Relaxed structures from a DFT study of N on O's site in Al2O3 (R-3c)

They can include metastable forms, forms that only their symmetry keeps from distorting, and reference structures, such as a clean host or a free molecule. Many lattices were held, and may come from another functional. Learned potentials proposed many of the starting structures, and made any amorphous part.

A supercell with the defect (32 Al, 1 N and 47 O atoms, net moment 1 μB), relaxed in r2SCAN:
80
Lattice="4.7596 8.2438 0 9.5191 0 0 4.7596 -2.7479 -8.6642" pbc="T T T"
Al 14.277 -0.041 -8.462
Al 9.523 -0.001 -8.424
Al 11.882 4.132 -8.428
Al 16.646 4.111 -8.412
O 5.686 -1.399 -7.59
O 10.445 -1.368 -7.581
O 7.887 -0.128 -7.572
O 12.628 -0.117 -7.592
O 10.251 1.487 -7.582
N 15.027 1.452 -7.582
O 8.065 2.745 -7.571
O 12.797 2.77 -7.587
O 10.241 4.008 -7.582
O 14.999 4.042 -7.575
O 12.627 5.607 -7.581
O 17.384 5.605 -7.581
Al 7.175 1.355 -6.7
Al 11.913 1.379 -6.75
Al 9.517 5.492 -6.739
Al 14.277 5.516 -6.735
Al 7.138 -1.381 -6.26
Al 11.905 -1.372 -6.26
Al 9.529 2.75 -6.258
Al 14.315 2.796 -6.261
O 13.391 1.381 -5.453
O 4.039 -1.484 -5.419
O 8.793 -1.485 -5.411
O 6.427 0.101 -5.395
O 11.183 0.117 -5.417
O 8.61 1.374 -5.408
O 6.427 2.647 -5.385
O 11.181 2.633 -5.415
O 8.798 4.235 -5.413
O 13.553 4.246 -5.407
O 10.981 5.493 -5.412
O 15.74 5.504 -5.41
Al 4.766 0.003 -4.578
Al 9.526 -0.001 -4.571
Al 7.147 4.131 -4.568
Al 11.902 4.122 -4.57
Al 7.139 1.379 -4.078
Al 11.896 1.376 -4.097
Al 9.523 5.497 -4.093
Al 14.278 5.497 -4.087
O 3.303 0.004 -3.262
O 10.247 1.261 -3.254
O 12.631 2.858 -3.257
O 10.444 4.121 -3.252
O 7.866 5.388 -3.256
O 8.062 0 -3.244
O 5.486 1.259 -3.247
O 7.867 2.861 -3.249
O 5.678 4.125 -3.242
O 12.623 5.384 -3.237
O 10.247 6.978 -3.241
O 15.005 6.985 -3.249
Al 4.756 2.745 -2.406
Al 9.514 2.75 -2.421
Al 7.139 6.871 -2.411
Al 11.898 6.873 -2.401
Al 4.758 -0.003 -1.928
Al 9.516 -0.006 -1.927
Al 7.128 4.119 -1.931
Al 11.893 4.117 -1.921
O 1.649 -0.114 -1.087
O 6.408 -0.122 -1.083
O 4.031 1.481 -1.086
O 8.784 1.475 -1.09
O 6.212 2.742 -1.086
O 10.978 2.729 -1.103
O 4.026 4.003 -1.08
O 8.772 4.001 -1.113
O 6.402 5.608 -1.088
O 8.585 6.873 -1.091
O 13.346 6.861 -1.081
O 11.148 5.582 -1.046
Al 2.386 1.371 -0.238
Al 7.132 1.366 -0.24
Al 4.755 5.491 -0.238
Al 9.46 5.487 -0.237

A supercell with the defect (32 Al, 1 N and 47 O atoms, net moment 1 μB), relaxed in HSE06:
80
Lattice="4.7596 8.2438 0 9.5191 0 0 4.7596 -2.7479 -8.6642" pbc="T T T"
Al 14.276 -0.044 -8.463
Al 9.523 0 -8.423
Al 11.882 4.133 -8.427
Al 16.646 4.11 -8.411
O 5.686 -1.4 -7.59
O 10.445 -1.368 -7.581
O 7.887 -0.129 -7.573
O 12.628 -0.117 -7.592
O 10.251 1.487 -7.582
N 15.028 1.45 -7.582
O 8.065 2.744 -7.571
O 12.799 2.77 -7.588
O 10.241 4.008 -7.581
O 14.999 4.04 -7.574
O 12.627 5.607 -7.581
O 17.383 5.605 -7.581
Al 11.915 1.379 -6.751
Al 7.178 1.354 -6.699
Al 9.517 5.492 -6.74
Al 14.277 5.516 -6.736
Al 7.138 -1.381 -6.259
Al 11.905 -1.372 -6.259
Al 9.53 2.75 -6.257
Al 14.315 2.798 -6.259
O 13.391 1.381 -5.453
O 4.04 -1.485 -5.419
O 8.794 -1.485 -5.411
O 6.427 0.101 -5.395
O 11.183 0.117 -5.417
O 8.61 1.374 -5.409
O 6.428 2.647 -5.385
O 11.181 2.633 -5.415
O 8.798 4.236 -5.413
O 13.553 4.247 -5.407
O 10.981 5.493 -5.412
O 15.74 5.504 -5.41
Al 4.766 0.004 -4.579
Al 9.526 -0.001 -4.572
Al 7.147 4.131 -4.569
Al 11.901 4.122 -4.57
Al 7.139 1.378 -4.076
Al 11.897 1.376 -4.096
Al 9.523 5.498 -4.092
Al 14.278 5.497 -4.086
O 3.304 0.004 -3.262
O 10.246 1.26 -3.255
O 12.63 2.859 -3.257
O 10.444 4.122 -3.252
O 7.866 5.388 -3.256
O 8.063 0 -3.244
O 5.486 1.259 -3.247
O 7.867 2.861 -3.249
O 5.678 4.125 -3.242
O 12.623 5.384 -3.237
O 10.247 6.978 -3.241
O 15.005 6.985 -3.249
Al 4.755 2.746 -2.407
Al 9.515 2.75 -2.423
Al 7.139 6.871 -2.412
Al 11.898 6.872 -2.402
Al 4.758 -0.002 -1.928
Al 9.516 -0.007 -1.926
Al 7.128 4.119 -1.93
Al 11.892 4.118 -1.919
O 1.649 -0.114 -1.087
O 6.407 -0.123 -1.083
O 4.031 1.481 -1.086
O 8.784 1.475 -1.09
O 6.212 2.742 -1.085
O 10.978 2.728 -1.104
O 4.025 4.003 -1.079
O 8.772 4 -1.113
O 6.402 5.609 -1.088
O 8.584 6.874 -1.091
O 13.346 6.861 -1.081
O 11.147 5.582 -1.046
Al 2.386 1.371 -0.239
Al 7.132 1.366 -0.241
Al 4.754 5.491 -0.239
Al 9.458 5.489 -0.24

A supercell with the defect (32 Al, 1 N and 47 O atoms, net moment 1 μB), relaxed in PBEsol:
80
Lattice="4.7596 8.2438 0 9.5191 0 0 4.7596 -2.7479 -8.6642" pbc="T T T"
Al 14.278 -0.036 -8.455
Al 9.523 -0.001 -8.422
Al 11.883 4.133 -8.426
Al 16.646 4.112 -8.41
O 5.687 -1.399 -7.59
O 10.447 -1.368 -7.58
O 7.885 -0.129 -7.572
O 12.626 -0.118 -7.591
O 10.25 1.488 -7.582
N 15.024 1.458 -7.583
O 8.066 2.746 -7.571
O 12.797 2.771 -7.584
O 10.239 4.007 -7.582
O 14.998 4.043 -7.578
O 12.626 5.609 -7.581
O 17.383 5.607 -7.581
Al 11.913 1.379 -6.752
Al 7.17 1.357 -6.707
Al 9.517 5.492 -6.741
Al 14.276 5.516 -6.737
Al 7.138 -1.381 -6.259
Al 11.905 -1.372 -6.257
Al 9.529 2.749 -6.255
Al 14.316 2.793 -6.263
O 13.391 1.379 -5.455
O 4.04 -1.486 -5.418
O 8.793 -1.486 -5.411
O 6.427 0.101 -5.394
O 11.183 0.118 -5.416
O 8.608 1.374 -5.408
O 6.428 2.645 -5.386
O 11.182 2.631 -5.414
O 8.799 4.236 -5.413
O 13.554 4.246 -5.408
O 10.979 5.493 -5.412
O 15.738 5.504 -5.41
Al 4.767 0.002 -4.579
Al 9.525 -0.001 -4.573
Al 7.146 4.131 -4.57
Al 11.902 4.122 -4.573
Al 7.14 1.379 -4.077
Al 11.895 1.375 -4.094
Al 9.523 5.496 -4.09
Al 14.278 5.496 -4.086
O 3.305 0.004 -3.262
O 10.246 1.26 -3.253
O 12.631 2.859 -3.258
O 10.446 4.121 -3.251
O 7.866 5.387 -3.256
O 8.064 0 -3.245
O 5.486 1.257 -3.247
O 7.865 2.863 -3.249
O 5.679 4.125 -3.243
O 12.622 5.383 -3.237
O 10.247 6.978 -3.241
O 15.004 6.986 -3.249
Al 4.757 2.745 -2.408
Al 9.513 2.75 -2.421
Al 7.139 6.87 -2.413
Al 11.899 6.874 -2.404
Al 4.758 -0.003 -1.925
Al 9.517 -0.006 -1.925
Al 7.128 4.12 -1.929
Al 11.893 4.117 -1.919
O 1.65 -0.115 -1.088
O 6.409 -0.124 -1.084
O 4.032 1.482 -1.086
O 8.785 1.476 -1.09
O 6.211 2.742 -1.086
O 10.978 2.728 -1.103
O 4.027 4.002 -1.08
O 8.773 3.999 -1.113
O 6.403 5.61 -1.088
O 8.585 6.872 -1.09
O 13.345 6.862 -1.082
O 11.149 5.582 -1.045
Al 2.386 1.372 -0.239
Al 7.133 1.367 -0.243
Al 4.755 5.491 -0.24
Al 9.463 5.485 -0.235

A supercell with the defect (32 Al, 1 N and 47 O atoms, net moment 1 μB), relaxed in RPBE:
80
Lattice="4.7596 8.2438 0 9.5191 0 0 4.7596 -2.7479 -8.6642" pbc="T T T"
Al 14.278 -0.036 -8.456
Al 9.523 0 -8.422
Al 11.883 4.133 -8.426
Al 16.646 4.112 -8.411
O 5.683 -1.398 -7.59
O 10.443 -1.368 -7.58
O 7.887 -0.125 -7.573
O 12.629 -0.114 -7.591
O 10.252 1.484 -7.582
N 15.026 1.454 -7.583
O 8.062 2.745 -7.572
O 12.794 2.771 -7.584
O 10.242 4.011 -7.582
O 15 4.045 -7.578
O 12.629 5.605 -7.581
O 17.385 5.603 -7.581
Al 11.913 1.379 -6.752
Al 7.17 1.357 -6.706
Al 9.517 5.492 -6.74
Al 14.276 5.515 -6.736
Al 7.138 -1.38 -6.259
Al 11.905 -1.372 -6.257
Al 9.529 2.749 -6.255
Al 14.316 2.792 -6.264
O 13.394 1.38 -5.454
O 4.038 -1.482 -5.418
O 8.791 -1.483 -5.411
O 6.424 0.098 -5.395
O 11.181 0.114 -5.416
O 8.612 1.374 -5.409
O 6.426 2.649 -5.387
O 11.18 2.635 -5.415
O 8.796 4.232 -5.413
O 13.552 4.242 -5.408
O 10.983 5.493 -5.412
O 15.743 5.503 -5.41
Al 4.766 0.003 -4.579
Al 9.525 -0.001 -4.573
Al 7.146 4.131 -4.57
Al 11.902 4.122 -4.573
Al 7.14 1.379 -4.077
Al 11.896 1.375 -4.094
Al 9.523 5.496 -4.09
Al 14.278 5.496 -4.086
O 3.301 0.004 -3.262
O 10.248 1.263 -3.253
O 12.633 2.855 -3.258
O 10.442 4.121 -3.251
O 7.868 5.39 -3.256
O 8.06 0 -3.245
O 5.488 1.261 -3.247
O 7.868 2.859 -3.249
O 5.675 4.125 -3.243
O 12.625 5.386 -3.237
O 10.249 6.974 -3.241
O 15.007 6.982 -3.249
Al 4.757 2.745 -2.408
Al 9.514 2.75 -2.421
Al 7.139 6.871 -2.413
Al 11.899 6.873 -2.404
Al 4.758 -0.003 -1.925
Al 9.517 -0.006 -1.925
Al 7.128 4.12 -1.929
Al 11.893 4.117 -1.919
O 1.648 -0.111 -1.088
O 6.407 -0.12 -1.084
O 4.03 1.479 -1.086
O 8.783 1.473 -1.09
O 6.215 2.742 -1.086
O 10.982 2.729 -1.103
O 4.024 4.006 -1.08
O 8.772 4.003 -1.112
O 6.401 5.606 -1.088
O 8.589 6.872 -1.09
O 13.349 6.862 -1.082
O 11.147 5.579 -1.046
Al 2.386 1.372 -0.239
Al 7.133 1.367 -0.243
Al 4.755 5.491 -0.24
Al 9.463 5.485 -0.235
